Relaxed structures from a DFT study of these cases:
- the reaction Hf(dmae)* + Hdmae(g) → Hf(dmae)2* + H* (on O) (dmae = 2-dimethylaminoethoxide) at a top Hf atom (originally bonded to 6 O) on bare monoclinic HfO2(-111)
- a top Hf atom (originally bonded to 6 O) carrying 1 dmae (the surface has 1 H on its O atoms; dmae = 2-dimethylaminoethoxide) on bare monoclinic HfO2(-111)
- a top Hf atom (originally bonded to 6 O) carrying 2 dmae (the surface has 2 H on its O atoms; dmae = 2-dimethylaminoethoxide) on bare monoclinic HfO2(-111)

They can include metastable forms and reference structures, such as a clean host or a free molecule. Learned potentials proposed many of the starting structures, and made any amorphous part.

A slab (C8H22Hf36N2O74), relaxed in r2SCAN+rVV10 with the first 36 atoms held:
142
Lattice="11.8704 0 0 -4.9449 11.0328 0 0 0 27.5" pbc="T T F"
O 7.925 3.174 6
O 2.319 6.852 6
O -3.286 10.529 6
O 10.59 0.415 6.448
O 4.985 4.093 6.448
O -0.62 7.771 6.448
O 4.385 0.5 6.553
O -1.22 4.177 6.553
O 5.045 7.855 6.553
O 8.164 0.628 6.949
Hf 9.442 2.306 6.904
O 2.559 4.306 6.949
Hf 3.837 5.984 6.904
O -3.046 7.983 6.949
Hf -1.768 9.662 6.904
O 1.771 1.988 7.136
O 8.036 5.665 7.136
O 2.431 9.343 7.136
Hf 3.791 2.556 7.16
Hf -1.815 6.234 7.16
Hf 4.451 9.911 7.16
Hf 6.25 0.095 7.445
Hf 0.579 0.316 7.425
Hf 0.645 3.773 7.445
Hf 6.844 3.994 7.425
Hf 6.91 7.45 7.445
Hf 1.239 7.671 7.425
O 5.826 2.099 7.943
O 0.221 5.776 7.943
O 6.486 9.454 7.943
O -0.571 2.208 8.154
O 5.695 5.886 8.154
O 0.089 9.564 8.154
O 8.513 3.061 8.492
O 2.908 6.738 8.492
O -2.697 10.416 8.492
O 3.735 2.898 9.124
O -1.873 6.559 9.136
O 4.392 10.263 9.118
O 6.634 0.177 9.496
O 1.03 3.866 9.509
O 7.306 7.53 9.501
O 0.223 0.268 9.739
O 6.501 3.951 9.741
O 0.886 7.619 9.723
Hf 5.5 2.027 10.021
Hf -0.107 5.7 10.042
Hf 6.149 9.375 10.027
O 4.221 0.418 10.221
O -1.387 4.104 10.24
O 4.877 7.777 10.174
Hf -0.29 2.263 10.327
Hf 5.982 5.934 10.306
Hf 0.365 9.591 10.254
Hf 8.531 3.528 10.527
Hf 2.934 7.185 10.473
Hf -2.686 10.855 10.464
O 9.653 1.677 10.591
O 4.044 5.35 10.555
O -1.57 9.019 10.551
Hf 8.365 0.117 10.725
Hf 2.758 3.799 10.748
Hf -2.852 7.442 10.756
O 1.796 1.82 11.007
O 2.433 9.181 11.023
O 8.031 5.51 11.087
O 7.236 1.943 11.292
O 1.624 5.621 11.31
O -3.992 9.281 11.292
O 4.498 2.875 11.583
O -1.087 6.572 11.631
O 5.118 10.2 11.586
O 6.001 6.434 12.315
O 0.422 9.993 12.286
O -0.203 2.71 12.353
O 3.242 7.279 12.577
O -2.342 10.906 12.603
O 8.875 3.562 12.709
O 2.406 3.66 12.833
O -3.176 7.413 12.844
O 3.046 11.015 12.81
Hf 1.492 1.722 13.145
Hf 2.196 9.061 13.166
O 0.209 0.124 13.35
Hf 7.639 5.487 13.336
Hf -3.628 9.37 13.435
Hf 7.669 1.985 13.464
Hf 4.52 3.158 13.521
Hf 2.094 5.709 13.49
Hf 5.143 10.577 13.524
O 6.515 3.748 13.597
Hf -1.107 6.92 13.573
O 0.892 7.527 13.62
O 5.72 1.338 13.701
Hf -0.584 10.83 13.754
O 0.146 5.147 13.935
O 4.116 5.101 13.891
O 6.354 8.834 13.906
Hf -1.256 3.557 14.011
Hf 4.982 7.098 13.991
O 9.599 1.47 14.087
O -1.628 8.944 14.213
O 3.288 1.632 14.279
O -2.341 5.458 14.262
O 3.915 9.09 14.306
O 0.512 2.395 14.84
O 6.591 6.274 14.823
O 0.994 9.922 14.899
O 3.036 6.696 15.207
H 0.668 9.12 15.323
H 2.636 7.474 15.608
H 11.261 0.212 15.899
O 10.151 3.408 15.927
H 7.448 4.366 15.931
H 5.424 2.966 16.041
N -3.647 10.345 15.992
H 5.609 1.183 16.078
C 0.731 1.88 16.136
N 7.415 2.271 16.084
H 3.075 0.442 16.189
H -3.58 8.243 16.263
H 6.672 8.935 16.273
H 7.786 0.224 16.352
C 0.357 0.409 16.372
H 1.776 2.055 16.417
C 5.997 2.126 16.449
H 9.209 1.282 16.519
H -1.711 9.717 16.475
C 7.819 3.609 16.623
C 7.697 9.099 16.593
C -2.341 10.592 16.624
C 8.151 1.176 16.743
H 0.097 2.45 16.82
C 9.296 3.808 16.928
H 9.404 4.884 17.15
H 0.191 0.318 17.459
H 5.883 2.167 17.541
H 7.286 3.775 17.572
H 7.738 9.155 17.69
H -2.46 10.765 17.704
H 7.992 1.196 17.83
H 9.548 3.272 17.858
